Relaxed structures: Fm-3m LiBr(100) on I4/mmm Tb2O2Te(101)

7 cells of LiBr(100) on 4 of Tb2O2Te(101), with [01-3] along [13-1]; the film is strained by +2.0% and −3.4% in the plane and +0.8% along its normal. The learned potential PET-MAD placed the film on the substrate, for up to three pairs of terminations. DFT then relaxed up to 6 Å on each side of the interface, with the rest of the substrate held and the rest of the film rigid, and the same atoms of each slab alone.

The interface (49 Br, 49 Li, 48 O, 48 Tb and 24 Te atoms), relaxed in r2SCAN+rVV10:
218
Lattice="-5.8756 6.5192 0 -9.7927 -6.5192 0 0 0 53.76" pbc="T T F"
Tb -9.792 -4.946 6.844
O -11.751 -3.994 6.848
O -7.834 -3.994 6.848
Tb -11.75 1.574 6.844
Tb -7.833 1.574 6.844
Tb -3.916 1.574 6.844
O -9.792 2.525 6.848
O -5.875 2.525 6.848
Te -13.713 -0.761 7.814
Te -9.796 -0.761 7.814
Te -5.879 -0.761 7.814
Te -1.962 -0.761 7.814
O -9.793 -4.236 8.815
O -11.751 2.284 8.815
O -7.834 2.284 8.815
O -3.917 2.284 8.815
Tb -11.751 -3.194 9.004
Tb -7.834 -3.194 9.004
Tb -9.793 3.325 9.004
Tb -5.876 3.325 9.004
Tb -9.793 -5.868 10.351
Tb -11.751 0.651 10.351
Tb -7.834 0.651 10.351
Tb -3.917 0.651 10.351
O -7.834 -4.78 10.623
O -9.792 1.739 10.623
O -5.875 1.739 10.623
O -1.958 1.739 10.623
Te -13.71 -1.812 11.547
Te -9.793 -1.812 11.547
Te -5.876 -1.812 11.547
Te -7.834 4.707 11.547
O -9.793 -5.366 12.481
O -11.751 1.153 12.481
O -7.834 1.153 12.481
O -3.917 1.153 12.481
Tb -11.751 -4.32 12.81
Tb -7.834 -4.32 12.81
Tb -9.793 2.199 12.81
Tb -5.876 2.199 12.81
Tb -11.751 -0.481 14.019
Tb -7.834 -0.481 14.019
Tb -3.917 -0.481 14.019
Tb -5.876 6.038 14.019
O -13.71 0.565 14.349
O -9.793 0.565 14.349
O -5.876 0.565 14.349
O -1.959 0.565 14.349
Te -9.793 -2.989 15.283
Te -5.876 -2.989 15.283
Te -7.834 3.53 15.283
Te -3.917 3.53 15.283
O -11.751 -0.023 16.217
O -7.834 -0.023 16.217
O -3.917 -0.023 16.217
O -5.876 6.496 16.217
Tb -13.71 1.022 16.546
Tb -9.793 1.022 16.546
Tb -5.876 1.022 16.546
Tb -1.958 1.022 16.546
Tb -11.751 -1.657 17.756
Tb -7.834 -1.658 17.756
Tb -3.917 -1.657 17.756
Tb -5.876 4.862 17.756
O -13.71 -0.612 18.085
O -9.793 -0.612 18.085
O -5.876 -0.612 18.085
O -1.958 -0.612 18.085
Te -9.793 -4.166 19.019
Te -11.751 2.354 19.019
Te -7.834 2.354 19.019
Te -3.917 2.354 19.019
O -11.751 -1.2 19.953
O -7.834 -1.2 19.953
O -3.917 -1.2 19.953
O -5.876 5.319 19.953
Tb -13.71 -0.154 20.282
Tb -9.793 -0.154 20.282
Tb -5.876 -0.154 20.282
Tb -1.958 -0.154 20.282
Tb -11.751 -2.834 21.492
Tb -7.834 -2.834 21.492
Tb -9.793 3.685 21.492
Tb -5.876 3.685 21.492
O -13.71 -1.789 21.821
O -9.793 -1.789 21.821
O -5.876 -1.789 21.821
O -7.834 4.731 21.821
Te -3.898 1.185 22.73
Te -9.783 -5.339 22.77
Te -11.738 1.173 22.791
Te -7.816 1.178 22.762
O -11.751 -2.376 23.685
O -7.838 -2.385 23.71
O -3.916 -2.384 23.689
O -5.878 4.146 23.683
Tb -13.709 -1.297 23.986
Tb -9.793 -1.313 24.012
Tb -5.875 -1.313 24.003
Tb -1.962 -1.304 24.001
Tb -11.753 -4.019 25.226
Tb -5.89 2.51 25.236
Tb -7.834 -3.982 25.343
Tb -9.789 2.53 25.281
O -9.82 -2.959 25.543
O -5.864 -2.945 25.543
O -3.916 3.544 25.48
O -7.834 3.577 25.54
Te -3.981 0.042 26.442
Te -0.021 0.002 26.502
Te -7.891 0.072 26.521
Te -11.78 0.015 26.592
O -11.781 -3.459 27.492
O -7.837 -3.238 27.454
O -9.777 3.145 27.491
O -5.857 3.097 27.463
Tb -3.912 4.166 27.539
Tb -9.817 -2.385 27.65
Tb -5.878 -2.343 27.638
Tb -7.814 4.185 27.636
Li -1.727 1.418 28.33
Li -6.073 1.441 28.397
Li -9.667 1.524 28.51
Br -2.463 -0.33 29.948
Br -9.397 -4.591 30.137
Br -6.093 -0.66 30.107
Br -9.859 -0.934 30.224
Br -11.565 2.394 30.236
Br -7.794 2.671 30.17
Br -13.836 -2.004 30.402
Li -12.215 -0.037 30.493
Li -7.833 -2.64 30.651
Li -3.972 -2.226 30.72
Li -5.989 6.086 30.683
Li -6.519 -0.282 33.138
Br -12.526 0.13 33.122
Br -5.192 1.924 33.147
Li -9.128 -4.9 33.197
Br -11.401 -3.597 33.204
Br -7.727 -2.666 33.182
Br -4.056 -1.818 33.185
Li -10.12 -1.285 33.178
Li -11.167 2.353 33.248
Li -7.513 3.207 33.15
Li -3.918 4.21 33.197
Br -6.348 5.701 33.172
Li -2.867 0.618 33.26
Br -8.869 1.003 33.269
Br -8.994 -5.028 35.92
Li -11.372 -3.631 35.92
Li -7.735 -2.7 35.92
Li -4.098 -1.768 35.92
Br -10.113 -1.303 35.92
Br -6.476 -0.371 35.92
Li -12.492 0.094 35.92
Br -2.839 0.56 35.92
Li -8.854 1.025 35.92
Li -5.217 1.957 35.92
Br -11.232 2.422 35.92
Br -7.595 3.354 35.92
Br -3.958 4.285 35.92
Li -6.336 5.682 35.92
Li -8.994 -5.028 38.661
Br -11.372 -3.631 38.661
Br -7.735 -2.7 38.661
Br -4.098 -1.768 38.661
Li -10.113 -1.303 38.661
Li -6.476 -0.371 38.661
Br -12.492 0.094 38.661
Li -2.839 0.56 38.661
Br -8.854 1.025 38.661
Br -5.217 1.957 38.661
Li -11.232 2.422 38.661
Li -7.595 3.354 38.661
Li -3.958 4.285 38.661
Br -6.336 5.682 38.661
Br -8.994 -5.028 41.402
Li -11.372 -3.631 41.402
Li -7.735 -2.7 41.402
Li -4.098 -1.768 41.402
Br -10.113 -1.303 41.402
Br -6.476 -0.371 41.402
Li -12.492 0.094 41.402
Br -2.839 0.56 41.402
Li -8.854 1.025 41.402
Li -5.217 1.957 41.402
Br -11.232 2.422 41.402
Br -7.595 3.354 41.402
Br -3.958 4.285 41.402
Li -6.336 5.682 41.402
Br -11.372 -3.64 44.097
Br -7.734 -2.708 44.097
Br -4.097 -1.777 44.097
Br -12.491 0.086 44.097
Br -8.854 1.017 44.097
Br -5.216 1.948 44.097
Br -6.335 5.673 44.097
Li -8.983 -5.033 44.184
Li -10.103 -1.308 44.184
Li -6.465 -0.377 44.184
Li -2.828 0.554 44.184
Li -11.222 2.417 44.184
Li -7.585 3.348 44.184
Li -3.947 4.28 44.184
Li -11.366 -3.629 46.662
Li -7.729 -2.698 46.662
Li -4.092 -1.767 46.662
Li -12.486 0.096 46.662
Li -8.848 1.027 46.662
Li -5.211 1.959 46.662
Li -6.33 5.684 46.662
Br -8.989 -5.029 46.902
Br -10.108 -1.304 46.902
Br -6.47 -0.373 46.902
Br -2.833 0.558 46.902
Br -11.227 2.421 46.902
Br -7.59 3.352 46.902
Br -3.952 4.284 46.902

The strained slab of Fm-3m LiBr(100) alone (49 Br and 49 Li atoms), relaxed in r2SCAN+rVV10:
98
Lattice="-5.8756 6.5192 0 -9.7927 -6.5192 0 0 0 30.24" pbc="T T F"
Br -8.991 -5.03 6.865
Br -10.113 -1.306 6.867
Br -6.474 -0.376 6.866
Br -2.837 0.555 6.865
Br -11.23 2.418 6.867
Br -7.593 3.349 6.866
Br -3.957 4.281 6.865
Li -11.365 -3.638 7.086
Li -7.721 -2.712 7.086
Li -4.094 -1.773 7.086
Li -12.477 0.08 7.085
Li -8.85 1.02 7.088
Li -5.215 1.95 7.085
Li -6.332 5.679 7.083
Li -8.99 -5.032 9.581
Li -10.11 -1.308 9.586
Li -6.473 -0.374 9.586
Li -2.835 0.557 9.586
Li -11.23 2.419 9.589
Li -7.593 3.352 9.582
Li -3.957 4.282 9.579
Br -11.372 -3.635 9.674
Br -7.733 -2.703 9.674
Br -4.096 -1.772 9.674
Br -12.491 0.091 9.674
Br -8.853 1.022 9.675
Br -5.215 1.953 9.673
Br -6.334 5.679 9.673
Br -8.994 -5.03 12.385
Li -11.372 -3.633 12.385
Li -7.735 -2.702 12.385
Li -4.097 -1.77 12.385
Br -10.113 -1.305 12.385
Br -6.476 -0.373 12.385
Li -12.491 0.092 12.385
Br -2.838 0.558 12.385
Li -8.854 1.024 12.385
Li -5.216 1.955 12.385
Br -11.232 2.421 12.385
Br -7.595 3.352 12.385
Br -3.958 4.283 12.385
Li -6.336 5.68 12.385
Li -8.994 -5.03 15.126
Br -11.372 -3.633 15.126
Br -7.735 -2.702 15.126
Br -4.097 -1.77 15.126
Li -10.113 -1.305 15.126
Li -6.476 -0.373 15.126
Br -12.491 0.092 15.126
Li -2.838 0.558 15.126
Br -8.854 1.024 15.126
Br -5.216 1.955 15.126
Li -11.232 2.421 15.126
Li -7.595 3.352 15.126
Li -3.958 4.283 15.126
Br -6.336 5.68 15.126
Br -8.994 -5.03 17.867
Li -11.372 -3.633 17.867
Li -7.735 -2.702 17.867
Li -4.097 -1.77 17.867
Br -10.113 -1.305 17.867
Br -6.476 -0.373 17.867
Li -12.491 0.092 17.867
Br -2.838 0.558 17.867
Li -8.854 1.024 17.867
Li -5.216 1.955 17.867
Br -11.232 2.421 17.867
Br -7.595 3.352 17.867
Br -3.958 4.283 17.867
Li -6.336 5.68 17.867
Li -8.983 -5.035 20.649
Br -11.371 -3.642 20.562
Br -7.734 -2.71 20.562
Br -4.097 -1.779 20.562
Li -10.102 -1.31 20.649
Li -6.465 -0.379 20.649
Br -12.49 0.084 20.562
Li -2.828 0.553 20.649
Br -8.853 1.015 20.562
Br -5.216 1.946 20.562
Li -11.221 2.415 20.649
Li -7.584 3.346 20.649
Li -3.947 4.278 20.649
Br -6.335 5.671 20.562
Li -11.366 -3.631 23.127
Li -7.729 -2.7 23.127
Li -4.091 -1.768 23.127
Li -12.485 0.094 23.127
Li -8.848 1.026 23.127
Li -5.211 1.957 23.127
Li -6.33 5.682 23.127
Br -8.988 -5.031 23.367
Br -10.107 -1.306 23.367
Br -6.47 -0.375 23.367
Br -2.833 0.557 23.367
Br -11.227 2.419 23.367
Br -7.589 3.35 23.367
Br -3.952 4.282 23.367
